Relaxed structures from a DFT study of an adlayer of acac on Ru(10-15)

They can include metastable forms and reference structures, such as a clean host or a free molecule. Learned potentials proposed many of the starting structures, and made any amorphous part.

A slab (C25H35O10Ru100), relaxed in rev-vdW-DF2 with the first 50 atoms held:
170
Lattice="14.2115 0 0 -6.4626 11.9131 0 0 0 27.5" pbc="T T F"
Ru 7.378 0.919 6
Ru 6.086 3.301 6
Ru 4.793 5.684 6
Ru 3.501 8.067 6
Ru 2.208 10.449 6
Ru 0.273 0.148 6.134
Ru -1.02 2.53 6.134
Ru -2.312 4.913 6.134
Ru -3.605 7.296 6.134
Ru -4.897 9.678 6.134
Ru 4.793 1.058 6.803
Ru 3.501 3.441 6.803
Ru 2.208 5.824 6.803
Ru 0.916 8.206 6.803
Ru -0.377 10.589 6.803
Ru 11.899 0.287 6.937
Ru 10.607 2.67 6.937
Ru 9.314 5.053 6.937
Ru 8.022 7.435 6.937
Ru 6.729 9.818 6.937
Ru 2.208 1.198 7.607
Ru 0.916 3.581 7.607
Ru -0.377 5.963 7.607
Ru -1.669 8.346 7.607
Ru -2.962 10.729 7.607
Ru 9.314 0.427 7.741
Ru 8.022 2.81 7.741
Ru 6.729 5.192 7.741
Ru 5.437 7.575 7.741
Ru 4.144 9.957 7.741
Ru -0.377 1.338 8.41
Ru -1.669 3.72 8.41
Ru -2.962 6.103 8.41
Ru -4.254 8.485 8.41
Ru -5.547 10.868 8.41
Ru 6.729 0.567 8.544
Ru 5.437 2.949 8.544
Ru 4.144 5.332 8.544
Ru 2.852 7.714 8.544
Ru 1.559 10.097 8.544
Ru 11.25 1.477 9.214
Ru 9.957 3.86 9.214
Ru 8.665 6.242 9.214
Ru 7.372 8.625 9.214
Ru 6.08 11.008 9.214
Ru 4.144 0.706 9.348
Ru 2.852 3.089 9.348
Ru 1.559 5.471 9.348
Ru 0.267 7.854 9.348
Ru -1.026 10.237 9.348
Ru 8.68 1.62 10.019
Ru 7.374 3.998 10.024
Ru 6.084 6.391 10.025
Ru 4.802 8.773 10.029
Ru 3.517 11.144 10.036
Ru 1.57 0.857 10.141
Ru 0.276 3.228 10.124
Ru -1.011 5.619 10.112
Ru -2.313 7.998 10.115
Ru -3.605 10.394 10.124
Ru 6.071 1.759 10.771
Ru 4.779 4.128 10.791
Ru 3.497 6.526 10.773
Ru 2.202 8.902 10.778
Ru 0.91 11.288 10.77
Ru 11.878 3.38 10.947
Ru 10.593 5.745 10.948
Ru 13.182 0.991 10.958
Ru 9.293 8.131 10.958
Ru 8.012 10.503 10.964
Ru 2.185 4.279 11.615
Ru -0.409 9.014 11.596
Ru -1.682 11.424 11.63
Ru 10.571 1.118 11.73
Ru 3.502 1.883 11.656
Ru 9.293 3.49 11.712
Ru 7.999 5.873 11.703
Ru 0.9 6.659 11.654
Ru 6.731 8.251 11.74
Ru 5.395 10.618 11.802
Ru 0.87 2.062 12.338
Ru -0.396 4.42 12.31
Ru -1.703 6.786 12.319
Ru -2.964 9.13 12.3
Ru 7.996 1.255 12.448
Ru -4.299 11.564 12.354
Ru 6.657 3.605 12.474
Ru 5.379 5.999 12.457
Ru 4.063 8.332 12.482
Ru 2.756 10.769 12.465
Ru 12.561 2.259 13.102
Ru 11.32 4.587 13.137
Ru 10.026 6.958 13.102
Ru 8.757 9.343 13.186
Ru 7.374 11.794 13.178
Ru 5.505 1.388 13.292
Ru 4.143 3.807 13.315
Ru 2.853 6.181 13.274
Ru 1.55 8.569 13.299
Ru 0.27 10.944 13.264
O 5.832 10.686 14.044
O -4.153 10.712 14.334
H 7.315 4.814 14.532
O 2.408 3.244 14.626
O 10.071 5.611 14.744
O 11.652 3.281 14.857
H 4.879 8.362 14.924
H -0.511 7.206 15.05
O 8.334 8.577 15.103
H 3.638 9.613 15.116
O 0.022 0.472 15.179
O 5.978 1.032 15.205
C 1.881 4.243 15.197
H -0.174 4.832 15.205
O 4.743 4.455 15.261
H 7.657 6.374 15.293
C 5.656 10.309 15.269
C -0.359 10.556 15.338
C 0.316 11.837 15.261
H 8.639 0.985 15.361
C 9.218 4.897 15.419
C 7.792 5.293 15.43
C 2.593 5.492 15.418
H -1.827 8.369 15.385
O 1.461 8.912 15.371
C 0.181 9.231 15.358
H -1.449 10.584 15.381
C 4.615 9.276 15.499
H 3.98 0.492 15.557
H 0.102 3.104 15.552
C -0.789 8.103 15.626
C -4.011 10.886 15.607
C 0.485 4.116 15.732
H 11.116 0.876 15.812
H 2.339 1.075 15.767
C 10.776 2.976 15.778
C 3.984 5.338 15.774
C 8.117 0.178 15.897
H 2.275 11.186 15.903
H 2.042 6.253 15.981
C 3.03 0.268 16.061
C 9.622 3.707 16.05
C 8.872 8.861 16.238
H 7.257 4.907 16.306
C 6.358 10.854 16.346
C 7.296 11.893 16.264
C 11.054 1.715 16.522
C -4.442 9.906 16.512
H 5.507 6.606 16.605
H 4.51 9.026 16.562
H 8.91 3.254 16.74
H -0.73 7.848 16.701
H 0.451 4.368 16.804
H 7.954 0.507 16.942
C 4.553 6.15 16.906
H 12.032 1.801 17.015
H 3.193 0.287 17.146
H 3.856 6.925 17.243
H 10.29 1.497 17.278
H 8.925 7.015 17.334
H 7.346 7.825 17.341
H 6.081 10.504 17.341
H 0.294 1.659 17.389
C 8.43 7.998 17.395
C 0.038 0.605 17.552
H -4.164 10.05 17.556
H 4.764 5.466 17.744
H 0.947 0.089 17.892
H 13.498 0.521 18.348
H 8.682 8.451 18.362

A slab (C25H35O10Ru100), relaxed in rev-vdW-DF2 with the first 50 atoms held:
170
Lattice="14.2115 0 0 -6.4626 11.9131 0 0 0 27.5" pbc="T T F"
Ru 7.378 0.919 6
Ru 6.086 3.301 6
Ru 4.793 5.684 6
Ru 3.501 8.067 6
Ru 2.208 10.449 6
Ru 0.273 0.148 6.134
Ru -1.02 2.53 6.134
Ru -2.312 4.913 6.134
Ru -3.605 7.296 6.134
Ru -4.897 9.678 6.134
Ru 4.793 1.058 6.803
Ru 3.501 3.441 6.803
Ru 2.208 5.824 6.803
Ru 0.916 8.206 6.803
Ru -0.377 10.589 6.803
Ru 11.899 0.287 6.937
Ru 10.607 2.67 6.937
Ru 9.314 5.053 6.937
Ru 8.022 7.435 6.937
Ru 6.729 9.818 6.937
Ru 2.208 1.198 7.607
Ru 0.916 3.581 7.607
Ru -0.377 5.963 7.607
Ru -1.669 8.346 7.607
Ru -2.962 10.729 7.607
Ru 9.314 0.427 7.741
Ru 8.022 2.81 7.741
Ru 6.729 5.192 7.741
Ru 5.437 7.575 7.741
Ru 4.144 9.957 7.741
Ru -0.377 1.338 8.41
Ru -1.669 3.72 8.41
Ru -2.962 6.103 8.41
Ru -4.254 8.485 8.41
Ru -5.547 10.868 8.41
Ru 6.729 0.567 8.544
Ru 5.437 2.949 8.544
Ru 4.144 5.332 8.544
Ru 2.852 7.714 8.544
Ru 1.559 10.097 8.544
Ru 11.25 1.477 9.214
Ru 9.957 3.86 9.214
Ru 8.665 6.242 9.214
Ru 7.372 8.625 9.214
Ru 6.08 11.008 9.214
Ru 4.144 0.706 9.348
Ru 2.852 3.089 9.348
Ru 1.559 5.471 9.348
Ru 0.267 7.854 9.348
Ru -1.026 10.237 9.348
Ru 8.664 1.62 10.007
Ru 7.379 3.999 10.01
Ru 6.074 6.38 10.031
Ru 4.785 8.764 10.026
Ru 3.499 11.145 10.019
Ru 1.571 0.853 10.116
Ru 0.283 3.231 10.13
Ru -1.011 5.611 10.129
Ru -2.306 7.999 10.118
Ru -3.594 10.377 10.116
Ru 6.086 1.744 10.783
Ru 4.782 4.138 10.779
Ru 3.491 6.536 10.802
Ru 2.197 8.91 10.784
Ru 0.903 11.287 10.795
Ru 13.187 0.98 10.934
Ru 11.886 3.371 10.938
Ru 10.594 5.736 10.96
Ru 9.303 8.157 10.951
Ru 8.011 10.512 10.952
Ru 3.471 1.893 11.624
Ru 2.188 4.284 11.617
Ru 0.901 6.657 11.648
Ru -0.39 9.033 11.618
Ru -1.684 11.438 11.643
Ru 10.547 1.098 11.727
Ru 9.307 3.496 11.709
Ru 7.979 5.84 11.728
Ru 6.72 8.274 11.7
Ru 5.422 10.657 11.702
Ru 0.906 1.99 12.317
Ru -1.731 6.827 12.315
Ru -2.967 9.175 12.322
Ru -4.262 11.562 12.314
Ru 6.684 3.585 12.441
Ru -0.43 4.397 12.382
Ru 7.957 1.242 12.466
Ru 4.048 8.421 12.528
Ru 2.791 10.8 12.456
Ru 5.442 6.025 12.575
Ru 12.552 2.134 13.123
Ru 11.354 4.598 13.139
Ru 10.002 7.011 13.12
Ru 7.434 11.73 13.111
Ru 5.445 1.414 13.249
Ru 8.799 9.426 13.176
Ru 4.091 3.773 13.285
Ru 2.812 6.155 13.271
Ru 1.534 8.54 13.284
Ru 0.271 10.964 13.304
O 8.253 5.857 13.822
H 6.9 8.032 13.763
C 6.3 7.181 14.245
C 7.042 5.973 14.4
O -1.074 4.495 14.492
O 4.475 8.593 14.632
O -1.056 9.835 14.703
O 7.81 10.476 14.83
O 4.752 2.502 14.934
C -1.001 3.168 14.877
H 1.148 3.16 14.938
O 10.321 4.066 14.862
O 9.582 8.252 14.895
H 8.925 1.747 15.037
O 3.416 4.986 14.995
H 7.144 3.952 15.106
C 5.297 7.749 15.113
C -0.432 8.87 15.236
O 1.212 11.244 15.221
C 12.026 2.437 15.295
C 10.689 2.91 15.307
H -0.783 6.751 15.442
H -2.253 7.77 15.419
C 0.3 2.807 15.546
C 6.804 4.937 15.466
C 1.007 8.88 15.459
H 0.401 1.719 15.664
H 12.206 1.512 15.843
H 5.752 4.863 15.756
C -1.218 7.709 15.773
C 1.596 10.159 15.76
C 9.593 2.058 15.866
H 3.761 0.216 15.953
C 4.151 2.305 16.073
H 1.378 8.045 16.057
C 9.123 8.124 16.097
C 7.612 10.139 16.062
C 3.012 4.549 16.161
H 1.13 5.542 16.234
H 9.688 6.054 16.216
H 5.749 11.158 16.188
H 3.65 10.288 16.254
H 9.973 1.156 16.358
H 7.412 5.181 16.357
H 0.355 3.281 16.543
H 5.332 0.613 16.646
C 4.274 0.923 16.631
H 8.98 2.647 16.566
C 5.222 7.44 16.58
C 3.394 3.31 16.698
H 4.625 6.529 16.735
C 8.238 9.045 16.682
C 2.687 10.263 16.789
C 6.636 10.99 16.819
C 2.028 5.431 16.868
C 9.606 6.932 16.876
H -1.194 7.724 16.877
H 13.545 0.064 17.028
H 2.447 6.44 17.011
H 6.218 7.26 17.003
H 4.732 8.267 17.109
H -3.598 7.132 17.275
H 2.572 11.2 17.35
H 2.692 9.408 17.476
H 3.842 0.839 17.637
H 2.961 3.054 17.665
H 8.945 6.706 17.724
H 7.965 8.86 17.721
H 1.734 5.025 17.844
H 6.339 10.535 17.772

A slab (C35H49O14Ru100), relaxed in rev-vdW-DF2 with the first 50 atoms held:
198
Lattice="14.2115 0 0 -6.4626 11.9131 0 0 0 27.5" pbc="T T F"
Ru 7.378 0.919 6
Ru 6.086 3.301 6
Ru 4.793 5.684 6
Ru 3.501 8.067 6
Ru 2.208 10.449 6
Ru 0.273 0.148 6.134
Ru -1.02 2.53 6.134
Ru -2.312 4.913 6.134
Ru -3.605 7.296 6.134
Ru -4.897 9.678 6.134
Ru 4.793 1.058 6.803
Ru 3.501 3.441 6.803
Ru 2.208 5.824 6.803
Ru 0.916 8.206 6.803
Ru -0.377 10.589 6.803
Ru 11.899 0.287 6.937
Ru 10.607 2.67 6.937
Ru 9.314 5.053 6.937
Ru 8.022 7.435 6.937
Ru 6.729 9.818 6.937
Ru 2.208 1.198 7.607
Ru 0.916 3.581 7.607
Ru -0.377 5.963 7.607
Ru -1.669 8.346 7.607
Ru -2.962 10.729 7.607
Ru 9.314 0.427 7.741
Ru 8.022 2.81 7.741
Ru 6.729 5.192 7.741
Ru 5.437 7.575 7.741
Ru 4.144 9.957 7.741
Ru -0.377 1.338 8.41
Ru -1.669 3.72 8.41
Ru -2.962 6.103 8.41
Ru -4.254 8.485 8.41
Ru -5.547 10.868 8.41
Ru 6.729 0.567 8.544
Ru 5.437 2.949 8.544
Ru 4.144 5.332 8.544
Ru 2.852 7.714 8.544
Ru 1.559 10.097 8.544
Ru 11.25 1.477 9.214
Ru 9.957 3.86 9.214
Ru 8.665 6.242 9.214
Ru 7.372 8.625 9.214
Ru 6.08 11.008 9.214
Ru 4.144 0.706 9.348
Ru 2.852 3.089 9.348
Ru 1.559 5.471 9.348
Ru 0.267 7.854 9.348
Ru -1.026 10.237 9.348
Ru 8.673 1.619 10.009
Ru 7.364 3.99 10.009
Ru 6.078 6.374 10.004
Ru 4.797 8.775 10.007
Ru 3.518 11.158 10.009
Ru 0.284 3.238 10.124
Ru -1.013 5.631 10.134
Ru -2.297 7.996 10.139
Ru -3.593 10.39 10.118
Ru 1.581 0.866 10.152
Ru 6.081 1.753 10.799
Ru 4.777 4.125 10.799
Ru 3.492 6.508 10.777
Ru 2.193 8.903 10.757
Ru 0.909 11.299 10.763
Ru 11.886 3.366 10.934
Ru 10.593 5.762 10.928
Ru 9.298 8.143 10.947
Ru 13.172 0.981 10.973
Ru 8.002 10.52 10.962
Ru 2.209 4.277 11.649
Ru -1.683 11.433 11.637
Ru 10.6 1.139 11.727
Ru 3.5 1.893 11.669
Ru 9.294 3.5 11.712
Ru 8.01 5.871 11.661
Ru 0.886 6.657 11.674
Ru 6.741 8.273 11.704
Ru -0.405 9.027 11.658
Ru 5.429 10.652 11.723
Ru 0.896 2.031 12.319
Ru -0.436 4.393 12.332
Ru -1.746 6.772 12.341
Ru -2.966 9.145 12.318
Ru -4.275 11.554 12.326
Ru 7.984 1.257 12.45
Ru 4.098 8.358 12.438
Ru 2.804 10.737 12.435
Ru 6.661 3.598 12.462
Ru 5.437 5.978 12.516
Ru 11.201 4.609 13.138
Ru 9.92 6.948 13.104
Ru 8.744 9.373 13.145
Ru 12.536 2.234 13.165
Ru 2.908 6.24 13.24
Ru 7.377 11.749 13.21
Ru 5.483 1.437 13.315
Ru 4.108 3.759 13.323
Ru 1.573 8.599 13.258
Ru 0.259 10.968 13.273
H 6.589 7.89 14.086
O -3.928 10.435 14.224
O -0.198 3.52 14.256
C 6.321 6.863 14.375
O 2.749 10.124 14.448
O 4.067 7.665 14.492
O 5.957 10.835 14.502
O 8.651 6.426 14.622
H 9.955 0.593 14.72
C 7.438 6.025 14.736
C 4.973 6.739 14.86
C 1.888 11.077 14.872
O 0.545 0.506 14.993
H 8.112 4.033 15.039
H 0.06 6.07 15
H 8.36 1.322 15.119
O 11.926 1.864 15.137
H 6.321 4.209 15.09
O 10.727 4.506 15.082
O 8.117 8.962 15.091
H -2.102 6.576 15.171
O 0.681 8.308 15.166
C 9.019 0.455 15.275
O 6.066 1.749 15.325
O 3.409 3.426 15.279
H 1.545 5.153 15.282
H -1.719 11.321 15.255
C 7.278 4.675 15.362
H 3.48 0.611 15.459
C -0.246 4.021 15.457
C -3.654 10.523 15.494
C 0.645 10.684 15.485
C 0.507 5.293 15.64
H 4.435 9.227 15.797
C 0.304 9.334 15.818
C 5.975 10.747 15.78
C -2.635 11.544 15.829
H 0.182 11.456 16.097
C 0.239 0.224 16.209
C 10.761 5.243 16.166
C 4.622 6.143 16.192
C -2.589 6.47 16.153
C 8.741 8.999 16.202
C 12.247 2.397 16.252
H 3.533 6.066 16.28
H -3.192 7.375 16.325
H 9.264 0.422 16.351
H 5.083 5.176 16.399
C -4.28 9.72 16.441
C 5.912 2.109 16.543
C 3.62 3.228 16.528
C -0.993 3.41 16.455
H 7.333 4.77 16.462
C 4.875 9.975 16.46
C 6.93 11.332 16.618
H 0.51 5.646 16.679
H -1.599 8.936 16.717
H 4.068 10.667 16.749
H 1.998 1.273 16.868
H -1.816 6.424 16.93
H -2.422 11.608 16.904
H 4.976 6.853 16.963
C -0.553 9.086 17.031
H 7.993 2.298 17.05
C 4.771 2.687 17.118
H 1.563 3.532 17.098
H 9.357 3.976 17.062
C 9.996 4.84 17.245
H 8.476 7.168 17.249
H 7.029 8.194 17.211
C 1.097 0.825 17.292
H 10.403 2.181 17.312
C 8.12 8.211 17.322
H 5.251 9.516 17.386
C 7.076 1.886 17.489
C 11.462 1.934 17.454
C 2.563 3.709 17.5
H -0.928 3.832 17.459
H -0.224 8.163 17.527
H -3.924 9.78 17.47
H 11.544 0.844 17.55
H 7.255 0.812 17.656
H 2.673 4.792 17.668
H -0.519 9.923 17.74
H 6.828 11.158 17.69
H 0.528 1.604 17.82
H 1.378 0.059 18.03
H 4.802 2.77 18.205
H 8.393 8.597 18.314
H 11.803 2.41 18.381
H 6.914 2.373 18.458
H 2.657 3.205 18.47
C 9.878 5.347 18.59
H -3.473 7.361 18.561
H -2.352 6.099 19.092
C -3.404 6.425 19.134
O 9.016 4.872 19.353
H 10.534 6.619 20.178

A slab (C35H49O14Ru100), relaxed in rev-vdW-DF2 with the first 50 atoms held:
198
Lattice="14.2115 0 0 -6.4626 11.9131 0 0 0 27.5" pbc="T T F"
Ru 7.378 0.919 6
Ru 6.086 3.301 6
Ru 4.793 5.684 6
Ru 3.501 8.067 6
Ru 2.208 10.449 6
Ru 0.273 0.148 6.134
Ru -1.02 2.53 6.134
Ru -2.312 4.913 6.134
Ru -3.605 7.296 6.134
Ru -4.897 9.678 6.134
Ru 4.793 1.058 6.803
Ru 3.501 3.441 6.803
Ru 2.208 5.824 6.803
Ru 0.916 8.206 6.803
Ru -0.377 10.589 6.803
Ru 11.899 0.287 6.937
Ru 10.607 2.67 6.937
Ru 9.314 5.053 6.937
Ru 8.022 7.435 6.937
Ru 6.729 9.818 6.937
Ru 2.208 1.198 7.607
Ru 0.916 3.581 7.607
Ru -0.377 5.963 7.607
Ru -1.669 8.346 7.607
Ru -2.962 10.729 7.607
Ru 9.314 0.427 7.741
Ru 8.022 2.81 7.741
Ru 6.729 5.192 7.741
Ru 5.437 7.575 7.741
Ru 4.144 9.957 7.741
Ru -0.377 1.338 8.41
Ru -1.669 3.72 8.41
Ru -2.962 6.103 8.41
Ru -4.254 8.485 8.41
Ru -5.547 10.868 8.41
Ru 6.729 0.567 8.544
Ru 5.437 2.949 8.544
Ru 4.144 5.332 8.544
Ru 2.852 7.714 8.544
Ru 1.559 10.097 8.544
Ru 11.25 1.477 9.214
Ru 9.957 3.86 9.214
Ru 8.665 6.242 9.214
Ru 7.372 8.625 9.214
Ru 6.08 11.008 9.214
Ru 4.144 0.706 9.348
Ru 2.852 3.089 9.348
Ru 1.559 5.471 9.348
Ru 0.267 7.854 9.348
Ru -1.026 10.237 9.348
Ru 8.663 1.619 10.012
Ru 7.369 3.996 10.041
Ru 6.09 6.378 10.019
Ru 4.786 8.775 10.005
Ru 3.507 11.153 10.012
Ru 1.571 0.851 10.13
Ru 0.294 3.237 10.135
Ru -1.002 5.618 10.123
Ru -2.309 8.004 10.117
Ru -3.601 10.383 10.124
Ru 6.075 1.748 10.822
Ru 4.796 4.121 10.815
Ru 3.502 6.511 10.789
Ru 2.198 8.905 10.764
Ru 0.909 11.303 10.766
Ru 11.887 3.356 10.931
Ru 10.593 5.758 10.93
Ru 13.16 0.986 10.96
Ru 9.308 8.133 10.957
Ru 7.993 10.515 10.969
Ru 3.483 1.9 11.648
Ru 2.192 4.266 11.645
Ru 0.901 6.65 11.638
Ru -0.402 9.02 11.608
Ru -1.719 11.435 11.63
Ru 10.581 1.13 11.735
Ru 9.306 3.49 11.697
Ru 8.025 5.885 11.686
Ru 6.671 8.261 11.707
Ru 5.419 10.66 11.703
Ru 0.879 2.002 12.334
Ru -0.426 4.405 12.342
Ru -1.679 6.82 12.292
Ru -2.975 9.169 12.325
Ru -4.27 11.51 12.321
Ru 7.981 1.229 12.462
Ru 5.403 5.956 12.502
Ru 4.067 8.375 12.491
Ru 2.783 10.75 12.479
Ru 6.695 3.558 12.578
Ru 11.277 4.666 13.075
Ru 10.092 6.978 13.103
Ru 12.49 2.263 13.165
Ru 2.827 6.173 13.234
Ru 1.572 8.604 13.241
Ru 8.81 9.343 13.174
Ru 0.225 10.944 13.223
Ru 7.399 11.758 13.152
Ru 5.388 1.362 13.34
Ru 4.085 3.762 13.308
O 6.831 8.545 13.77
H 9.116 4.538 13.984
H 6.615 5.785 13.997
C 5.837 7.854 14.279
O -0.482 3.638 14.38
O 0.817 1.023 14.455
O 2.462 10.211 14.549
C 4.633 8.561 14.656
O 7.015 3.526 14.772
C 6.187 6.508 14.795
H 4.801 9.625 14.834
O 11.007 5.825 14.905
O 6.468 11.071 14.869
H 9.213 0.791 15.024
O 11.589 1.898 15.033
O 0.542 8.088 14.954
C 1.424 11.014 14.973
C 9.049 4.609 15.084
H -4.021 11.383 15.092
O 3.161 6.763 15.175
O 9.003 9.006 15.207
H -2.747 10.192 15.178
O 4.128 4.078 15.331
H 5.407 6.011 15.37
H -0.12 6.122 15.413
H 7.106 6.651 15.396
C 0.189 10.399 15.429
O 5.182 1.177 15.471
C 3.653 7.891 15.493
C 8.379 0.372 15.614
H 1.946 2.901 15.614
C 7.89 3.995 15.58
C -0.627 4.069 15.594
C -0.089 9.018 15.573
H 7.582 1.12 15.696
C 0.736 1.153 15.742
H 1.257 5.067 15.664
C 10.041 5.366 15.684
C -3.563 10.645 15.767
H -0.494 11.075 15.926
C 0.213 5.232 15.972
H -1.921 7.968 15.957
C 6.743 11.329 16.092
C 11.787 2.44 16.176
C -4.57 9.607 16.153
C 1.668 2.137 16.349
C -0.079 0.365 16.546
C -1.508 3.464 16.484
C -1.152 8.526 16.518
H 8.768 0.146 16.626
H 2.59 1.61 16.631
C 4.234 3.903 16.59
H -3.151 11.164 16.639
C 5.084 1.506 16.704
H 3.079 9.537 16.743
C 3.232 8.454 16.818
H 4.892 10.658 16.919
H 6.215 9.469 16.991
H 9.865 2.209 17.086
C 7.622 3.889 17.057
H 0.167 5.443 17.05
C 10.148 5.755 17.124
H -1.626 9.328 17.091
C 5.967 10.536 17.106
C 4.629 2.723 17.232
H 2.965 5.54 17.191
H -3.386 6.612 17.216
H -0.69 7.813 17.221
H 2.309 7.968 17.157
H 10.95 0.84 17.337
C 10.909 1.935 17.294
H 1.255 2.594 17.258
H 6.998 3.017 17.268
H 7.073 4.785 17.396
H 4.694 5.848 17.406
O 7.639 7.716 17.387
H -1.496 3.83 17.511
C 3.911 5.076 17.493
H 9.17 6.025 17.536
C -4.801 9.323 17.506
H 0.007 0.508 17.623
H 8.549 3.835 17.637
H 4.032 8.277 17.559
H 6.607 0.305 17.683
H 10.566 4.921 17.71
H -1.447 11.452 17.659
C 5.528 0.504 17.768
C 8.433 8.431 18.045
H 6.199 10.846 18.133
H -4.206 9.893 18.222
H 11.204 2.348 18.267
H 4.631 2.78 18.32
H 3.859 4.766 18.544
H 5.325 0.885 18.776
C 8.351 8.345 19.567
H 8.582 7.314 19.879
H 7.315 8.547 19.881
H 9.03 9.034 20.086

A slab (C35H49O14Ru100), relaxed in rev-vdW-DF2 with the first 50 atoms held:
198
Lattice="14.2115 0 0 -6.4626 11.9131 0 0 0 27.5" pbc="T T F"
Ru 7.378 0.919 6
Ru 6.086 3.301 6
Ru 4.793 5.684 6
Ru 3.501 8.067 6
Ru 2.208 10.449 6
Ru 0.273 0.148 6.134
Ru -1.02 2.53 6.134
Ru -2.312 4.913 6.134
Ru -3.605 7.296 6.134
Ru -4.897 9.678 6.134
Ru 4.793 1.058 6.803
Ru 3.501 3.441 6.803
Ru 2.208 5.824 6.803
Ru 0.916 8.206 6.803
Ru -0.377 10.589 6.803
Ru 11.899 0.287 6.937
Ru 10.607 2.67 6.937
Ru 9.314 5.053 6.937
Ru 8.022 7.435 6.937
Ru 6.729 9.818 6.937
Ru 2.208 1.198 7.607
Ru 0.916 3.581 7.607
Ru -0.377 5.963 7.607
Ru -1.669 8.346 7.607
Ru -2.962 10.729 7.607
Ru 9.314 0.427 7.741
Ru 8.022 2.81 7.741
Ru 6.729 5.192 7.741
Ru 5.437 7.575 7.741
Ru 4.144 9.957 7.741
Ru -0.377 1.338 8.41
Ru -1.669 3.72 8.41
Ru -2.962 6.103 8.41
Ru -4.254 8.485 8.41
Ru -5.547 10.868 8.41
Ru 6.729 0.567 8.544
Ru 5.437 2.949 8.544
Ru 4.144 5.332 8.544
Ru 2.852 7.714 8.544
Ru 1.559 10.097 8.544
Ru 11.25 1.477 9.214
Ru 9.957 3.86 9.214
Ru 8.665 6.242 9.214
Ru 7.372 8.625 9.214
Ru 6.08 11.008 9.214
Ru 4.144 0.706 9.348
Ru 2.852 3.089 9.348
Ru 1.559 5.471 9.348
Ru 0.267 7.854 9.348
Ru -1.026 10.237 9.348
Ru 8.662 1.619 10.013
Ru 7.368 3.994 10.042
Ru 6.092 6.382 10.024
Ru 4.796 8.772 10.012
Ru 3.507 11.154 10.009
Ru 1.581 0.859 10.13
Ru 0.29 3.241 10.135
Ru -1.012 5.623 10.132
Ru -2.305 8.003 10.126
Ru -3.599 10.384 10.119
Ru 6.08 1.75 10.829
Ru 4.803 4.12 10.814
Ru 3.495 6.514 10.782
Ru 2.199 8.903 10.756
Ru 0.908 11.301 10.769
Ru 13.16 0.986 10.944
Ru 11.886 3.361 10.926
Ru 10.59 5.772 10.931
Ru 9.312 8.117 10.94
Ru 7.985 10.525 10.94
Ru 3.497 1.903 11.649
Ru 2.192 4.264 11.64
Ru 0.89 6.646 11.637
Ru -0.407 9.018 11.617
Ru -1.715 11.436 11.63
Ru 10.582 1.131 11.736
Ru 9.309 3.501 11.696
Ru 8.028 5.872 11.69
Ru 6.691 8.257 11.747
Ru 5.413 10.656 11.713
Ru 0.88 2.001 12.32
Ru -0.434 4.405 12.349
Ru -1.723 6.81 12.321
Ru -2.959 9.152 12.31
Ru -4.279 11.548 12.297
Ru 7.985 1.222 12.465
Ru 5.389 5.975 12.511
Ru 4.068 8.375 12.486
Ru 2.79 10.738 12.471
Ru 6.721 3.557 12.582
Ru 11.267 4.65 13.094
Ru 10.028 7.02 13.139
Ru 8.779 9.382 13.099
Ru 7.37 11.731 13.121
Ru 12.505 2.246 13.152
Ru 2.815 6.172 13.23
Ru 1.576 8.592 13.231
Ru 0.234 10.934 13.24
Ru 5.415 1.365 13.348
Ru 4.085 3.734 13.304
O 6.935 8.406 13.821
H 9.365 4.182 14.14
H 5.843 5.334 14.115
C 5.88 7.71 14.219
O 0.906 0.918 14.355
O -0.432 3.571 14.359
O 2.515 10.157 14.525
C 4.713 8.491 14.627
C 6.144 6.333 14.709
O -4.219 10.045 14.707
H 7.221 6.191 14.826
H 4.957 9.536 14.836
O 7.106 3.492 14.85
O 6.611 10.955 14.91
H 9.322 0.723 14.956
O 11.745 1.739 15.034
O 9.123 7.119 15.038
O 0.564 8.052 14.951
C 1.494 10.976 14.953
O 11.4 5.113 15.12
C 9.317 4.147 15.246
O 3.198 6.741 15.17
O 4.08 4.054 15.339
O 5.347 1.228 15.524
H -0.189 5.97 15.536
C 3.712 7.871 15.46
C 0.268 10.372 15.453
C 8.477 0.341 15.555
C 0.958 1.013 15.643
H 7.691 1.101 15.596
H 1.804 2.959 15.639
C -0.464 3.877 15.616
H 1.312 5.068 15.575
H 5.569 6.091 15.611
C 0.013 8.986 15.632
C 8.064 3.719 15.677
H 2.946 1.655 15.819
C 10.431 4.714 15.877
C 0.296 5.096 15.999
C -4.063 9.826 15.961
H -0.367 11.043 16.018
H -2.438 11.195 16.03
C 1.95 1.994 16.137
C 6.999 11.182 16.108
C 12.077 2.133 16.206
C 8.947 7.633 16.196
H -1.901 8.215 16.245
C 0.212 0.208 16.501
C -1.173 3.107 16.535
H 8.856 0.15 16.579
C 4.199 3.896 16.598
C 5.283 1.597 16.746
C -0.934 8.501 16.696
C -4.634 8.781 16.692
H 3.27 9.573 16.699
C -3.229 10.829 16.697
C 3.293 8.48 16.77
H 7.89 5.886 16.949
H 6.957 7.381 16.96
H -3.834 11.691 16.997
H 11.1 0.46 17.129
C 7.795 3.48 17.145
H 0.346 5.229 17.089
H 2.872 5.53 17.108
C 7.961 6.96 17.131
H 2.305 8.102 17.064
H 6.665 9.307 17.062
H 5.248 10.362 17.05
H 1.923 2.116 17.227
H -0.514 7.594 17.152
C 6.337 10.349 17.176
C 11.276 1.522 17.331
H 7.709 2.401 17.327
C 4.716 2.775 17.256
C 10.654 5.007 17.342
H 10.286 2.003 17.37
H 6.84 3.929 17.445
H -2.618 5.566 17.432
H 6.857 0.31 17.546
C 3.767 5.039 17.501
H 4.562 5.804 17.544
H -1.106 9.252 17.474
H 0.377 0.342 17.57
H -1.05 3.353 17.59
H 4.022 8.201 17.551
H -2.81 10.388 17.608
C 5.862 0.678 17.822
H 8.6 3.86 17.779
H 9.847 5.61 17.772
H -4.637 8.909 17.777
H 10.737 4.09 17.941
H -1.24 11.711 17.968
H 8.218 7.155 18.182
H 6.596 10.691 18.186
H 11.77 1.642 18.304
H 4.736 2.858 18.343
H 3.591 4.686 18.526
H 5.936 1.201 18.784
